Relaxed structures from a DFT study of the aqueous equilibrium [TiO(OH)4]²⁻ + C2H5NO2 ⇌ [TiO(C2H4NO2)(OH)3(H2O)]²⁻; ligand, in any protonation state: glycinate

They can include metastable forms and fragments. Learned potentials proposed many of the starting structures.

A dissolved species (2 C, 7 H, 1 N, 6 O and 1 Ti atoms, charge -2, singlet), relaxed in B3LYP-D4 in a continuum of water:
17
pbc="F F F"
Ti 1.396 -0.039 0.438
N -0.054 0.803 -1.157
C -1.405 0.228 -1.16
C -1.898 -0.137 0.246
O -1.025 -0.279 1.151
O -3.134 -0.308 0.397
H -0.101 1.807 -0.976
H 0.368 0.698 -2.081
H -2.143 0.891 -1.64
H -1.39 -0.71 -1.737
O 1.085 1.666 1.363
O 1.908 -0.879 2.147
O 0.994 -1.779 -0.385
O 2.824 0.33 -0.387
H 0.221 1.695 1.798
H 2.183 -1.803 2.063
H 0.17 -2.184 -0.08

A dissolved species (2 C, 9 H, 1 N, 7 O and 1 Ti atoms, charge -2, singlet), relaxed in B3LYP-D4 in a continuum of water:
20
pbc="F F F"
Ti -1.042 -0.447 -0.749
N 0.698 0.909 0.073
C 1.202 0.786 1.445
C 2.06 -0.461 1.683
O 2.349 -0.72 2.881
O 2.456 -1.124 0.681
H 0.303 1.842 -0.052
H 1.481 0.847 -0.581
H 1.831 1.651 1.727
H 0.354 0.768 2.144
O -1.301 -1.163 1.027
O -0.8 0.651 -2.359
O 0.403 -1.625 -1.113
O -2.161 1.053 -0.119
O -2.375 -1.564 -1.551
H -1.829 -0.621 1.629
H -0.15 0.274 -2.97
H 1.212 -1.472 -0.576
H -2.149 1.804 -0.73
H -2.543 -1.389 -2.489

A dissolved species (2 C, 7 H, 1 N, 6 O and 1 Ti atoms, charge -2, singlet), relaxed in B3LYP-D4 in a continuum of water:
17
pbc="F F F"
Ti -1.369 -0.346 0.55
N 0.506 0.882 -0.041
C 1.208 0.672 -1.316
C 2.09 -0.58 -1.363
O 2.289 -1.226 -0.294
O 2.59 -0.863 -2.484
H 0.134 1.833 -0.025
H 1.181 0.841 0.727
H 1.871 1.524 -1.552
H 0.469 0.608 -2.128
O -2.833 -1.2 1.479
O -0.09 -1.678 1.053
O -1.89 -0.443 -1.058
O -1.683 1.377 1.43
H -2.506 1.406 1.94
H -2.759 -1.231 2.445
H 0.793 -1.576 0.636

A dissolved species (2 C, 7 H, 1 N, 6 O and 1 Ti atoms, charge -2, singlet), relaxed in B3LYP-D4 in a continuum of water:
17
pbc="F F F"
Ti -1.395 -0.384 0.439
N 0.304 0.604 -0.817
C 1.625 -0.023 -0.967
C 2.538 0.108 0.257
O 3.616 -0.542 0.216
O 2.183 0.867 1.204
H -0.138 0.661 -1.736
H 0.423 1.573 -0.51
H 2.183 0.413 -1.815
H 1.493 -1.093 -1.188
O -3.002 -0.699 1.465
O -0.449 0.365 1.923
O -0.882 -1.933 -0.008
O -2.378 0.59 -0.948
H -3.338 0.52 -0.844
H -3.273 -1.62 1.584
H 0.489 0.592 1.744

A dissolved species (2 C, 9 H, 1 N, 7 O and 1 Ti atoms, charge -2, singlet), relaxed in B3LYP-D4 in a continuum of water:
20
pbc="F F F"
Ti -0.298 0.033 -1.54
N 0.735 1.078 0.24
C 0.013 1.4 1.477
C -0.162 0.203 2.416
O -0.997 0.336 3.347
O 0.572 -0.816 2.242
H 1.071 1.943 -0.186
H 1.578 0.548 0.474
H -0.976 1.811 1.233
H 0.548 2.169 2.063
O -0.816 -1.411 -2.773
O 1.537 -0.005 -2.226
O -0.895 1.46 -2.209
O 0.835 -1.961 -0.181
O -1.701 -0.473 -0.27
H 0.189 -2.682 -0.207
H -2.27 0.258 0.008
H 0.75 -1.577 0.73
H 2.056 -0.727 -1.844
H -1.767 -1.587 -2.793

A dissolved species (2 C, 7 H, 1 N, 6 O and 1 Ti atoms, charge -2, singlet), relaxed in B3LYP-D4 in a continuum of water:
17
pbc="F F F"
Ti 0.378 0.238 -1.176
N -1.231 0.245 0.455
C -0.688 0.698 1.74
C 0.806 0.394 1.831
O 1.394 0.135 0.727
O 1.374 0.44 2.941
H -1.551 -0.723 0.52
H -2.038 0.808 0.184
H -0.792 1.792 1.812
H -1.206 0.262 2.608
O 0.246 -1.892 -0.902
O 0.375 1.945 -1.232
O 2.066 -0.048 -2.107
O -0.98 -0.072 -2.522
H 0.743 -2.209 -0.136
H 2.267 -0.994 -2.147
H -1.162 -1.02 -2.596

A dissolved species (2 C, 9 H, 1 N, 7 O and 1 Ti atoms, charge -2, singlet), relaxed in B3LYP-D4 in a continuum of water:
20
pbc="F F F"
Ti 0.48 -0.141 1.271
N -0.66 0.704 -0.609
C -0.256 0.4 -1.986
C -0.599 -1.025 -2.437
O -1.366 -1.723 -1.712
O -0.115 -1.392 -3.54
H -0.575 1.709 -0.455
H -1.653 0.487 -0.493
H -0.742 1.078 -2.712
H 0.828 0.548 -2.089
O 1.858 -0.829 0.104
O 1.456 1.57 1.132
O 1.268 -0.862 2.86
O -0.861 0.913 2.244
O -0.658 -1.631 0.965
H 0.811 -0.635 3.683
H -1.022 -1.702 0.054
H 2.521 -0.191 -0.195
H -1.664 0.408 2.435
H 0.95 2.316 1.484

A dissolved species (2 C, 5 H, 1 N, 5 O and 1 Ti atoms, charge -2, singlet), relaxed in B3LYP-D4 in a continuum of water:
14
pbc="F F F"
Ti 0.012 -0.987 1.164
N -0.244 -0.64 -1.107
C 0.252 0.678 -1.508
C 0.078 1.659 -0.351
O -0.099 1.122 0.8
O 0.14 2.883 -0.556
H -1.245 -0.715 -1.296
H 0.208 -1.383 -1.641
H 1.333 0.614 -1.714
H -0.234 1.077 -2.411
O -1.399 -2.003 1.202
O 0.241 -0.445 3.054
O 1.474 -1.889 0.933
H -0.516 0.028 3.43

A dissolved species (2 C, 7 H, 1 N, 6 O and 1 Ti atoms, charge -2, singlet), relaxed in B3LYP-D4 in a continuum of water:
17
pbc="F F F"
Ti -1.361 -0.345 0.543
N 0.457 0.96 -0.112
C 1.347 0.554 -1.208
C 2.319 -0.579 -0.858
O 2.419 -0.947 0.348
O 2.987 -1.05 -1.816
H -0.004 1.834 -0.372
H 1.017 1.183 0.715
H 1.971 1.397 -1.553
H 0.738 0.235 -2.066
O -2.849 -1.088 1.528
O -0.045 -1.289 1.562
O -1.564 -0.936 -1.028
O -2.002 1.485 0.841
H -2.896 1.512 1.211
H -3.402 -1.726 1.055
H 0.867 -1.201 1.209

A dissolved species (2 C, 9 H, 1 N, 7 O and 1 Ti atoms, charge -2, singlet), relaxed in B3LYP-D4 in a continuum of water:
20
pbc="F F F"
Ti 1.33 -0.389 -0.247
N -0.607 0.921 -0.452
C -1.565 1.048 0.652
C -2.393 -0.218 0.9
O -2.397 -1.123 0.015
O -3.06 -0.249 1.968
H -1.098 0.592 -1.286
H -0.248 1.847 -0.689
H -1.027 1.303 1.576
H -2.292 1.86 0.467
O 1.711 0.287 -2.051
O 2.941 -1.417 -0.187
O 0.161 -1.74 -0.934
O 0.779 -0.894 1.565
O 2.032 1.239 0.521
H 1.35 -0.252 -2.768
H 3.484 -1.371 -0.987
H -0.781 -1.617 -0.687
H 0.204 -1.671 1.593
H 1.475 1.843 1.03

A dissolved species (2 C, 7 H, 1 N, 6 O and 1 Ti atoms, charge -2, singlet), relaxed in B3LYP-D4 in a continuum of water:
17
pbc="F F F"
Ti -1.477 -0.393 0.485
N 0.408 0.909 -0.044
C 1.351 0.5 -1.096
C 2.38 -0.549 -0.659
O 2.43 -0.879 0.561
O 3.136 -0.995 -1.562
H -0.002 1.804 -0.32
H 0.928 1.104 0.816
H 1.932 1.361 -1.471
H 0.789 0.098 -1.952
O -2.897 -1.366 1.378
O -0.169 -1.507 1.341
O -1.742 -0.68 -1.159
O -2.139 1.322 1.1
H -1.998 2.124 0.579
H -3.7 -1.533 0.864
H 0.771 -1.321 1.138

A dissolved species (2 C, 9 H, 1 N, 7 O and 1 Ti atoms, charge -2, singlet), relaxed in B3LYP-D4 in a continuum of water:
20
pbc="F F F"
Ti 1.063 -0.906 -0.099
N -0.938 -0.015 0.766
C -1.855 0.782 -0.057
C -1.346 2.196 -0.361
O -0.365 2.642 0.302
O -1.981 2.842 -1.237
H -0.702 0.509 1.611
H -1.427 -0.852 1.087
H -2.037 0.263 -1.008
H -2.837 0.909 0.435
O 1.269 -1.626 1.712
O 0.52 -0.301 -1.867
O 1.722 0.817 0.391
O -0.066 -2.459 -0.46
O 2.766 -1.586 -0.659
H 1.041 1.521 0.457
H 1.701 -1.016 2.327
H 0.804 0.596 -2.092
H -0.347 -2.957 0.32
H 3.013 -1.357 -1.567

A dissolved species with 12 outer waters (2 C, 31 H, 1 N, 18 O and 1 Ti atoms, charge -2, singlet), relaxed in B3LYP-D4 in a continuum of water:
53
pbc="F F F"
Ti 1.074 0.205 -0.299
N -0.153 0.527 -2.228
C -1.588 0.758 -2.05
C -2.161 0.043 -0.831
O -1.362 -0.485 -0.01
O -3.419 0.052 -0.696
H 0.267 1.317 -2.721
H 0.01 -0.293 -2.815
H -1.767 1.832 -1.888
H -2.176 0.468 -2.935
O 0.345 1.929 0.206
O 1.442 -0.25 1.546
O 1.067 -1.724 -0.86
O 2.546 0.635 -1.022
H -0.412 1.969 0.824
H 2.147 -0.896 1.756
H 0.26 -2.19 -0.597
O -4.081 0.75 1.838
H -4.96 1.154 1.876
H -3.947 0.476 0.894
O 0.822 -0.983 5.795
H 0.407 -0.649 4.958
H 0.838 -1.946 5.691
O -5.066 1.441 -2.366
H -5.884 0.923 -2.385
H -4.456 0.923 -1.782
O 4.253 -1.034 -2.308
H 4.138 -1.817 -1.731
H 3.67 -0.363 -1.866
O -1.654 2.134 2.273
H -1.166 1.454 2.792
H -2.533 1.725 2.119
O 2.504 2.706 -2.83
H 2.578 1.941 -2.208
H 1.737 3.203 -2.47
O 3.528 -2.115 2.146
H 3.195 -2.797 2.748
H 3.514 -2.536 1.25
O 3.334 -2.984 -0.433
H 2.426 -2.576 -0.594
H 3.242 -3.927 -0.637
O 0.297 3.901 -1.545
H -0.515 3.796 -2.062
H 0.269 3.157 -0.867
O -2.35 -1.482 2.33
H -2.002 -1.197 1.446
H -3.108 -0.882 2.457
O 1.738 -1.99 -3.478
H 1.404 -1.948 -2.544
H 2.652 -1.659 -3.373
O -0.301 -0.001 3.503
H 0.387 -0.097 2.775
H -1.031 -0.598 3.212

A dissolved species with 12 outer waters (2 C, 31 H, 1 N, 18 O and 1 Ti atoms, charge -2, singlet), relaxed in B3LYP-D4 in a continuum of water:
53
pbc="F F F"
Ti 0.596 -0.073 -0.355
N -1.374 0.283 -1.532
C -2.543 -0.479 -1.08
C -2.528 -0.757 0.421
O -1.435 -0.619 1.039
O -3.604 -1.147 0.951
H -1.558 1.285 -1.471
H -1.191 0.081 -2.516
H -3.492 0.011 -1.344
H -2.542 -1.464 -1.573
O 0.173 1.708 0.425
O 1.724 -0.543 1.145
O 0.322 -1.928 -0.88
O 1.618 0.45 -1.614
H -0.422 1.68 1.188
H 2.604 -0.116 1.205
H -0.243 -2.459 -0.3
O -0.264 -2.261 -3.515
H -0.075 -2.189 -2.543
H 0.115 -1.432 -3.876
O 0.904 0.231 -4.208
H 1.209 0.332 -3.267
H 1.717 0.145 -4.727
O 4.128 0.963 1.225
H 4.646 1.086 2.034
H 3.594 1.795 1.106
O 2.496 3.056 0.726
H 1.623 2.574 0.72
H 2.655 3.207 -0.229
O 4.327 -0.073 -1.4
H 4.451 0.248 -0.484
H 3.362 0.062 -1.544
O -1.112 -1.656 3.501
H -2.026 -1.875 3.779
H -1.253 -1.272 2.596
O -0.306 3.659 -1.403
H -0.209 2.966 -0.699
H 0.563 3.627 -1.846
O 2.403 2.982 -2.1
H 3.089 2.995 -2.783
H 2.157 2.025 -1.982
O -3.907 -2.019 3.518
H -3.8 -1.667 2.596
H -4.39 -1.328 3.994
O 1.244 -2.901 2.442
H 0.413 -2.654 2.895
H 1.482 -2.075 1.949
O 0.846 0.422 3.603
H 1.153 0.12 2.715
H 0.129 -0.209 3.809
O -5.912 -1.472 -0.471
H -5.069 -1.354 0.035
H -6.488 -1.97 0.126

A dissolved species with 12 outer waters (2 C, 31 H, 1 N, 18 O and 1 Ti atoms, charge -2, singlet), relaxed in B3LYP-D4 in a continuum of water:
53
pbc="F F F"
Ti -0.283 -0.637 -0.323
N 1.569 0.416 -1.181
C 2.824 -0.345 -1.263
C 3.413 -0.742 0.09
O 4.32 -1.632 0.055
O 3.03 -0.164 1.136
H 1.318 0.714 -2.128
H 1.733 1.281 -0.661
H 3.611 0.235 -1.779
H 2.654 -1.253 -1.854
O -2.093 -0.94 0.344
O 0.31 0.178 1.322
O 0.368 -2.173 -0.526
O -1.08 0.171 -1.923
H -1.988 -0.136 -2.11
H -2.19 -1.411 1.196
H 1.283 0.079 1.434
O 4.425 -3.434 -1.94
H 4.755 -2.996 -2.739
H 4.423 -2.726 -1.241
O -1.576 0.97 3.077
H -2.25 1.233 2.41
H -0.813 0.675 2.509
O 5.619 -2.232 2.364
H 6.33 -2.827 2.085
H 5.136 -2.007 1.526
O -3.251 1.431 0.823
H -2.865 0.53 0.626
H -2.71 2.026 0.25
O -3.785 -1.047 -1.775
H -4.411 -0.32 -1.572
H -3.255 -1.135 -0.943
O -2.324 -1.748 3.09
H -2.13 -0.794 3.238
H -3.243 -1.862 3.377
O -1.558 2.76 -0.962
H -0.824 2.898 -0.317
H -1.367 1.88 -1.367
O 1.646 -3.94 -2.171
H 1.203 -3.287 -1.574
H 2.606 -3.746 -2.096
O 0.43 2.932 0.964
H 0.394 1.955 1.111
H 0.068 3.303 1.798
O -0.669 3.553 3.497
H -1.042 2.638 3.462
H -1.442 4.136 3.492
O 0.19 1.199 -4.024
H -0.349 0.814 -3.278
H 0.048 2.155 -3.96
O -5.363 1.159 -0.916
H -4.68 1.309 -0.215
H -6.164 0.902 -0.436

A dissolved species with 12 outer waters (2 C, 31 H, 1 N, 18 O and 1 Ti atoms, charge -2, singlet), relaxed in B3LYP-D4 in a continuum of water:
53
pbc="F F F"
Ti -1.348 0.869 0.538
N 0.352 1.478 -0.911
C 1.616 0.729 -0.922
C 2.545 1.031 0.248
O 3.548 0.265 0.371
O 2.301 2.014 0.996
H -0.087 1.362 -1.827
H 0.545 2.48 -0.828
H 2.198 0.933 -1.838
H 1.393 -0.345 -0.921
O -2.926 0.778 1.638
O -0.317 1.79 1.834
O -0.935 -0.782 0.339
O -2.353 1.673 -0.922
H -3.321 1.622 -0.802
H -3.057 -0.046 2.129
H 0.606 1.996 1.572
O 3.204 -2.272 -0.401
H 4.009 -2.781 -0.224
H 3.411 -1.329 -0.152
O 1.965 -2.282 -2.842
H 2.466 -2.324 -1.99
H 2.079 -3.157 -3.242
O -4.796 -1.369 -1.276
H -4.165 -1.823 -0.661
H -5.589 -1.926 -1.276
O -5.066 1.12 -0.028
H -4.399 0.999 0.693
H -5.065 0.249 -0.485
O -0.718 -1.865 -2.182
H 0.234 -1.997 -2.392
H -0.741 -1.491 -1.268
O 0.607 0.461 4.083
H 1.523 0.812 4.029
H 0.17 0.876 3.301
O 5.026 -0.134 2.611
H 4.532 0.055 1.771
H 5.898 0.27 2.486
O -1.8 0.442 -3.327
H -2.062 0.901 -2.493
H -1.4 -0.399 -3.008
O 0.897 -2.601 1.243
H 1.688 -2.516 0.672
H 0.262 -1.921 0.908
O 3.125 1.682 3.623
H 2.858 1.891 2.696
H 3.853 1.038 3.487
O -3.009 -2.494 0.472
H -2.226 -1.879 0.438
H -2.67 -3.345 0.158
O -1.661 4.112 -1.862
H -1.281 3.936 -2.736
H -1.921 3.215 -1.521

A dissolved species with 12 outer waters (2 C, 33 H, 1 N, 19 O and 1 Ti atoms, charge -2, singlet), relaxed in B3LYP-D4 in a continuum of water:
56
pbc="F F F"
Ti 0.085 0.441 -1.301
N 1.112 1.231 0.571
C 0.284 1.639 1.713
C -0.378 0.471 2.436
O -1.47 0.702 3.021
O 0.233 -0.641 2.476
H 1.631 2.046 0.238
H 1.822 0.562 0.875
H -0.489 2.338 1.369
H 0.887 2.165 2.475
O -0.479 -0.855 -2.69
O 1.972 0.356 -1.954
O -0.358 1.959 -1.879
O 1.015 -1.66 -0.032
O -1.412 -0.04 -0.179
H 0.535 -2.424 -0.417
H -2.084 0.646 -0.059
H 0.653 -1.495 0.863
H 2.467 -0.397 -1.599
H 0.027 -0.776 -3.518
O -3.161 -1.284 -2.845
H -2.188 -1.089 -2.841
H -3.308 -1.691 -1.975
O -2.534 3.281 -0.781
H -2.727 2.892 0.099
H -1.76 2.781 -1.132
O -2.95 -1.343 4.139
H -2.527 -2.086 3.658
H -2.436 -0.572 3.799
O -2.502 -2.469 0.025
H -1.914 -2.975 -0.572
H -2.122 -1.546 -0.022
O -1.31 -2.973 2.5
H -0.734 -2.177 2.556
H -1.764 -2.867 1.631
O 3.724 -1.49 0.644
H 3.557 -1.154 1.552
H 2.816 -1.645 0.305
O 3.525 2.497 -1.656
H 2.965 1.677 -1.793
H 3.975 2.641 -2.501
O 2.898 -0.533 3.159
H 3.026 -1.165 3.882
H 1.936 -0.587 2.941
O -0.453 -3.312 -1.688
H -0.136 -3.993 -2.298
H -0.445 -2.444 -2.191
O -3.286 2.276 1.744
H -3.477 3.036 2.313
H -2.604 1.753 2.238
O 1.705 -0.112 -4.596
H 1.897 0.07 -3.635
H 2.263 -0.87 -4.823
O 1.259 4.125 -1.306
H 0.613 3.408 -1.509
H 2.123 3.672 -1.426

A dissolved species with 12 outer waters (2 C, 33 H, 1 N, 19 O and 1 Ti atoms, charge -2, singlet), relaxed in B3LYP-D4 in a continuum of water:
56
pbc="F F F"
Ti 0.074 0.055 -1.444
N 0.82 0.959 0.52
C -0.112 1.273 1.609
C -0.627 0.045 2.353
O -1.716 0.169 2.984
O 0.069 -1.01 2.362
H 1.256 1.83 0.203
H 1.587 0.384 0.873
H -0.964 1.836 1.208
H 0.369 1.909 2.375
O -0.321 -1.301 -2.806
O 1.999 0.02 -1.824
O -0.318 1.555 -2.159
O 0.817 -2.043 -0.04
O -1.542 -0.385 -0.494
H 0.258 -2.76 -0.417
H -2.233 0.311 -0.424
H 0.461 -1.806 0.848
H 2.581 -0.583 -1.333
H 0.344 -1.382 -3.504
O 3.248 2.128 -2.756
H 4.203 1.974 -2.795
H 2.842 1.284 -2.381
O -2.309 3.309 -1.94
H -1.544 2.677 -2.043
H -1.933 4.082 -1.492
O -3.448 2.142 2.404
H -4.262 1.927 2.883
H -2.8 1.431 2.659
O 1.347 3.613 -1.279
H 0.68 2.956 -1.584
H 2.166 3.286 -1.704
O 2.823 -1.029 2.752
H 3.159 -1.284 1.864
H 1.846 -0.992 2.634
O -2.847 -2.583 0.034
H -3.701 -2.499 -0.416
H -2.353 -1.724 -0.171
O 3.39 -3.108 4.455
H 3.169 -2.374 3.829
H 2.906 -3.874 4.113
O -3.613 1.496 -0.293
H -3.588 1.785 0.649
H -3.214 2.232 -0.81
O 0.984 2.166 -4.514
H 0.439 1.939 -3.723
H 1.884 2.214 -4.137
O 3.458 -1.79 0.116
H 2.508 -2.066 0.033
H 3.981 -2.589 -0.047
O -0.819 -3.662 -1.587
H -0.674 -2.841 -2.133
H -1.624 -3.452 -1.065
O -3.258 -2.151 2.79
H -2.703 -1.352 2.934
H -3.144 -2.345 1.833
